Relaxed point defects in Hf3ZrO8 (I-42m)

Each is one defect in a periodic cell, named by the atoms that it adds and removes. Nearby atoms may have rearranged, and its site needn't be the most stable one. Unless it was free, the lattice is the bulk crystal's, which may come from another functional.

One O vacancy (Hf24O63Zr8), relaxed in r2SCAN:
95
Lattice="-10.134 0 0 0 -10.134 0 15.201 15.201 10.4187" pbc="T T T"
Zr -7.664 -7.664 0.06
Hf 0.068 0.068 0.069
O -6.315 -6.315 1.023
O -1.242 -6.341 1.038
O -3.814 -3.814 1.019
O 1.252 -3.804 1.025
O -1.266 -1.266 1.006
O -6.341 -1.242 1.038
O -3.804 1.252 1.025
O 1.31 -6.409 1.585
O -3.785 -6.348 1.582
O -6.348 -3.785 1.582
O -1.274 -3.801 1.581
O -3.801 -1.274 1.581
O 1.224 -1.186 1.582
O -1.186 1.224 1.582
O -6.409 1.31 1.585
Hf 2.546 -5.072 2.593
Hf -2.552 -5.05 2.585
Hf -5.05 -2.552 2.585
Hf -0.01 -2.531 2.593
Hf -2.531 -0.01 2.593
Hf 2.568 -0.031 2.63
Hf -5.072 2.546 2.593
Hf -0.031 2.568 2.63
O 1.253 1.253 3.52
O -3.807 -3.807 3.645
O 1.259 -3.811 3.605
O 3.839 -1.307 3.64
O -1.229 -1.229 3.612
O -3.811 1.259 3.605
O -1.307 3.839 3.64
O 3.762 3.762 3.623
O -1.263 -3.752 4.18
O 3.774 -3.838 4.183
O -3.752 -1.263 4.18
O 1.307 -1.274 4.18
O 3.775 1.232 4.183
O -1.274 1.307 4.18
O -3.838 3.774 4.183
O 1.232 3.775 4.183
Zr 0 0 5.181
Zr 5.079 -0.008 5.207
Hf 2.539 2.539 5.19
Hf 7.593 2.545 5.214
Zr -0.008 5.079 5.207
Zr 5.065 5.065 5.225
Hf 2.545 7.593 5.214
Hf 7.602 7.602 5.23
O 1.273 1.273 6.187
O 6.342 1.272 6.23
O 3.789 3.789 6.223
O 8.841 3.817 6.245
O 1.272 6.342 6.23
O 3.817 8.841 6.245
O 8.869 8.869 6.219
O 6.34 6.34 6.274
O 3.805 1.256 6.786
O 8.864 1.28 6.786
O 1.256 3.805 6.786
O 6.323 3.807 6.806
O 3.807 6.323 6.806
O 8.859 6.347 6.804
O 1.28 8.864 6.786
O 6.347 8.859 6.804
Hf 5.056 2.529 7.817
Hf 10.128 2.542 7.81
Hf 2.529 5.056 7.817
Hf 7.594 5.076 7.825
Hf 5.076 7.594 7.825
Hf 10.142 7.612 7.814
Hf 2.542 10.128 7.81
Hf 7.612 10.142 7.814
O 3.712 3.712 8.795
O 8.842 3.809 8.838
O 11.399 6.331 8.833
O 3.809 8.842 8.838
O 8.94 8.94 8.8
O 6.331 11.399 8.833
O 11.396 11.396 8.796
O 6.33 6.33 8.92
O 6.287 3.801 9.4
O 11.349 3.796 9.392
O 3.801 6.287 9.4
O 8.875 6.349 9.395
O 6.349 8.875 9.395
O 11.428 8.873 9.394
O 3.796 11.349 9.392
O 8.873 11.428 9.394
Hf 10.123 5.073 10.404
Zr 12.68 7.592 10.406
Hf 5.073 10.123 10.404
Hf 10.119 10.119 10.391
Zr 7.592 12.68 10.406
Zr 12.679 12.679 10.4
